Relaxed point defects in La9Co2Pb3 (P-3m1)

Each is one defect in a periodic cell, named by the atoms that it adds and removes. Nearby atoms may have rearranged, and its site needn't be the most stable one. Unless it was free, the lattice is the bulk crystal's, which may come from another functional.

One La vacancy (Co8La35Pb12), relaxed in r2SCAN:
55
Lattice="0 -12.8639 0 -7.427 12.8639 9.103 -7.427 -12.8639 -9.103" pbc="T T T"
Pb -7.428 -25.618 -9.069
La -7.628 -19.21 -8.787
Co -7.508 -21.223 -7.325
Pb -7.301 -16.973 -6.056
La -9.339 -14.007 -6.106
La -5.761 -20.304 -5.968
La -5.629 -13.739 -5.971
La -7.628 -10.519 -5.994
La -9.033 -5.761 -3.568
La -10.759 -8.571 -3.469
La -5.621 -11.893 -3.156
Pb -11.133 -15.097 -3.067
Pb -3.679 -14.954 -3.082
La -7.455 -15.077 -3.037
Pb -7.333 -8.702 -2.961
La -3.789 -8.586 -2.979
La -5.46 -5.227 -2.958
La -9.363 -11.906 -2.934
Co -11.076 -10.723 -1.678
Co -7.419 -4.371 -1.696
Co -3.733 -10.692 -1.552
La -9.26 -3.413 -0.207
La -1.787 -3.121 -0.152
La -5.638 -9.797 -0.056
La -12.996 -9.54 -0.115
La -7.421 -6.478 -0.084
Pb -3.788 -6.382 -0.101
La -3.716 -12.802 0.002
La -9.347 -9.602 0.007
Pb -11.174 -6.443 0.027
La -12.964 -3.201 0.049
Pb -7.447 -0.073 0.018
La -5.475 -3.196 0.14
La -11.168 -0.067 0.064
La -2.052 -9.343 0.397
Co -7.436 -8.602 1.6
Co -3.678 -2.214 1.62
Co -11.134 -2.125 1.6
La -5.553 -7.539 2.962
La -3.372 -4.641 2.95
La -11.151 -4.201 3.004
La -9.248 -1.117 2.987
La -7.489 2.101 3.024
La -9.344 -7.461 3.067
Pb -7.406 -4.341 3.064
Pb -3.838 1.998 3.065
Pb -11.192 2.202 3.062
La -5.541 -1.262 3.164
La -7.379 -2.045 6.031
La -5.602 1.201 6.031
Pb -7.435 4.329 6.037
La -9.206 7.471 6.011
La -9.265 1.212 6.207
La -5.551 7.45 6.212
Co -7.476 8.636 7.571

One Co vacancy (Co7La36Pb12, net moment 3.2 μB), relaxed in r2SCAN:
55
Lattice="0 -12.8639 0 -7.427 12.8639 9.103 -7.427 -12.8639 -9.103" pbc="T T T"
La -7.427 -19.287 -9.101
La -9.241 -20.415 -6.093
La -5.613 -20.415 -6.093
La -9.271 -13.918 -6.07
La -5.583 -13.918 -6.07
La -7.427 -10.697 -6.105
Pb -7.427 -17.197 -6.05
Pb -11.138 -15.006 -3.053
Pb -3.716 -15.006 -3.053
La -9.216 -11.827 -3.1
La -5.638 -11.827 -3.1
Pb -7.427 -8.589 -3.093
La -9.342 -5.422 -3.085
La -5.512 -5.422 -3.085
La -7.427 -15.096 -2.991
La -11.131 -8.595 -3.014
La -3.723 -8.595 -3.014
Co -11.169 -10.698 -1.603
Co -3.685 -10.698 -1.603
Co -7.427 -4.317 -1.608
La -11.135 -12.769 -0.056
La -3.719 -12.769 -0.056
La -13.057 -9.579 0.034
La -9.252 -9.62 0.004
La -5.602 -9.62 0.004
La -1.797 -9.579 0.034
Pb -11.168 -6.436 0.019
Pb -3.686 -6.436 0.019
La -7.427 -6.331 -0.041
La -12.991 -3.19 0.019
La -9.335 -3.197 0.032
La -5.519 -3.197 0.032
La -1.863 -3.19 0.019
Pb -7.427 0.002 0.003
Co -7.427 -8.564 1.628
Co -11.143 -2.146 1.629
Co -3.711 -2.146 1.629
La -9.288 -7.507 3.033
La -5.566 -7.507 3.033
La -9.309 -1.072 3.038
La -5.545 -1.072 3.038
Pb -11.166 2.16 3.041
Pb -3.688 2.16 3.041
La -11.181 -4.37 3.099
La -3.673 -4.37 3.099
Pb -7.427 -4.276 3.065
La -7.427 2.068 3.075
La -9.266 1.079 6.04
La -5.588 1.079 6.04
La -7.427 -2.131 6.079
Pb -7.427 4.292 6.06
La -9.297 7.5 6.062
La -5.557 7.5 6.062
Co -7.427 8.555 7.51
Pb -7.427 0.046 9.097

One Pb vacancy (Co8La36Pb11, net moment 2.1 μB), relaxed in r2SCAN:
55
Lattice="0 -12.8639 0 -7.427 12.8639 9.103 -7.427 -12.8639 -9.103" pbc="T T T"
Co -7.427 -21.474 -7.481
Pb -7.427 -17.13 -6.059
La -9.284 -20.339 -6.029
La -5.57 -20.339 -6.029
La -9.319 -13.97 -5.924
La -5.535 -13.97 -5.924
La -7.427 -10.671 -5.911
Pb -11.156 -15.01 -3.055
La -7.427 -14.985 -3.061
Pb -3.698 -15.01 -3.055
La -9.298 -5.362 -3.077
La -5.556 -5.362 -3.077
La -9.263 -11.789 -3.039
La -5.591 -11.789 -3.039
La -11.145 -8.551 -3.036
Pb -7.427 -8.55 -3.045
La -3.709 -8.551 -3.036
Co -11.16 -10.747 -1.593
Co -3.694 -10.747 -1.593
Co -7.427 -4.282 -1.625
La -12.938 -9.553 0.023
La -9.291 -9.638 0.021
La -5.563 -9.638 0.021
La -1.916 -9.553 0.023
Pb -11.144 -6.432 0
La -7.427 -6.432 0
Pb -3.71 -6.432 0
La 0 -6.432 0
La -12.938 -3.31 -0.023
La -1.916 -3.31 -0.023
La -9.291 -3.226 -0.021
La -5.563 -3.226 -0.021
La -11.03 0 0
Pb -7.427 0 0
La -3.824 0 0
Co -7.427 -8.582 1.625
Co -11.16 -2.116 1.593
Co -3.694 -2.116 1.593
La -11.145 -4.313 3.036
Pb -7.427 -4.314 3.045
La -3.709 -4.313 3.036
La -9.263 -1.075 3.039
La -5.591 -1.075 3.039
La -9.298 -7.502 3.077
La -5.556 -7.502 3.077
Pb -11.156 2.146 3.055
La -7.427 2.121 3.061
Pb -3.698 2.146 3.055
La -7.427 -2.193 5.911
La -9.319 1.106 5.924
La -5.535 1.106 5.924
La -9.284 7.475 6.029
La -5.57 7.475 6.029
Pb -7.427 4.266 6.059
Co -7.427 8.61 7.481
